Relaxed structures: Zn0.5625Cd0.4375Se/Hg0.0625Zn0.8125Cd0.125Se on Zn0.75Cd0.25Se(001)

Each layer is strained to the substrate's lattice, and an alloy is one quasirandom cell.

Bulk Hg0.0625Zn0.8125Cd0.125Se, strained in its (001) plane (2 Cd, 1 Hg, 16 Se and 13 Zn atoms), relaxed in r2SCAN+rVV10:
32
Lattice="8.1515 0 0 0 8.1515 0 0 0 11.3945" pbc="T T T"
Hg 0.033 0.006 0.687
Zn 4.05 0.02 0.678
Zn 0.029 4.055 0.679
Zn 4.056 4.061 0.681
Se 6.111 3.974 2.006
Se 5.991 0.112 2.147
Se 2.053 4.075 2.107
Se 2.164 8.148 2.248
Zn 2.076 2.079 3.563
Zn 6.073 2.091 3.563
Zn 2.087 6.069 3.563
Cd 6.078 6.072 3.563
Se 8.148 2.148 4.886
Se 4.075 2.054 5.017
Se 0.113 6.007 4.987
Se 3.975 6.111 5.117
Cd 0.007 0.03 6.435
Zn 4.055 0.028 6.448
Zn 0.02 4.051 6.436
Zn 4.061 4.056 6.441
Se 2.05 4.059 7.836
Se 6.104 4.074 7.806
Se 6.006 0 7.932
Se 2.136 0.004 7.957
Zn 2.071 2.068 9.256
Zn 6.066 2.075 9.251
Zn 2.079 6.071 9.26
Zn 6.071 6.075 9.256
Se 0.002 2.151 10.547
Se 0.001 5.991 10.571
Se 4.058 2.05 10.678
Se 4.074 6.105 10.708

A superlattice of the two layers (14 Cd, 2 Hg, 48 Se and 32 Zn atoms), relaxed in r2SCAN:
96
Lattice="8.1515 0 0 0 8.1515 0 0 0 34.9637" pbc="T T T"
Zn 0.043 0.04 0.671
Zn 4.033 0.059 0.659
Zn 0.056 4.025 0.724
Cd 4.036 4.034 0.793
Se 6.111 0.014 1.959
Se 2.041 0.126 2.101
Se 6.246 4.08 2.173
Se 1.918 3.957 2.318
Zn 2.015 1.963 3.715
Cd 6.125 1.97 3.716
Cd 2.024 6.188 3.698
Cd 6.131 6.201 3.701
Se 0.112 1.906 5.228
Se 3.956 1.925 5.201
Se 4.077 6.225 5.332
Se 0.001 6.222 5.359
Zn 0.033 0.031 6.777
Zn 4.03 0.041 6.774
Cd 0.047 4.022 6.771
Cd 4.029 4.033 6.768
Se 6.12 0.125 8.092
Se 2.02 0.008 8.221
Se 6.115 3.965 8.343
Se 2.037 4.084 8.47
Zn 2.015 1.973 9.709
Zn 6.144 1.962 9.707
Zn 2.012 6.196 9.714
Cd 6.154 6.199 9.706
Se 4.079 1.887 11.022
Se 0.005 2 11.135
Se 3.967 6.259 11.147
Se 0.122 6.138 11.263
Zn 0.049 4.031 12.548
Cd 4.045 4.035 12.506
Zn 0.035 0.034 12.615
Zn 4.038 0.043 12.61
Se 6.107 0.008 13.924
Se 2.041 0.121 14.049
Se 6.214 4.078 13.952
Se 1.958 3.962 14.077
Zn 2.041 2.038 15.572
Cd 6.095 2.037 15.593
Cd 2.049 6.123 15.564
Cd 6.098 6.125 15.581
Se 3.947 2.033 17.112
Se 0.116 2.138 17.051
Se 0.003 5.999 17.187
Se 4.067 6.13 17.251
Zn 4.037 4.04 18.54
Hg 0.043 0.041 18.645
Zn 4.019 0.047 18.569
Zn 0.053 4.025 18.595
Se 6.098 3.936 19.865
Se 5.968 0.127 20.032
Se 2.071 4.064 20.019
Se 2.173 0 20.18
Cd 6.071 6.056 21.406
Zn 2.078 2.079 21.479
Zn 6.063 2.088 21.463
Zn 2.09 6.063 21.466
Se 8.141 2.146 22.779
Se 4.077 2.053 22.92
Se 0.095 6.002 22.858
Se 3.989 6.107 22.998
Cd 0.001 0.021 24.316
Zn 4.059 0.022 24.33
Zn 0.015 4.053 24.315
Zn 4.064 4.06 24.324
Se 2.05 4.06 25.706
Se 6.101 4.074 25.682
Se 2.136 0.002 25.835
Se 6.003 8.151 25.818
Zn 2.074 2.072 27.13
Zn 6.059 2.079 27.125
Zn 2.083 6.067 27.13
Zn 6.063 6.069 27.128
Se 8.149 2.165 28.401
Se 8.149 5.974 28.417
Se 4.058 2.062 28.562
Se 4.073 6.091 28.585
Zn 4.055 0.015 29.928
Zn 0.021 4.058 29.934
Hg 0.028 8.149 29.889
Zn 4.058 4.064 29.981
Se 6.133 3.987 31.3
Se 6.013 0.093 31.373
Se 2.023 4.081 31.379
Se 2.137 8.143 31.452
Zn 2.029 2.053 32.783
Zn 6.134 2.057 32.797
Zn 2.03 6.096 32.803
Cd 6.138 6.095 32.855
Se 4.076 1.988 34.132
Se 0.013 2.05 34.202
Se 3.95 6.186 34.284
Se 0.139 6.095 34.353
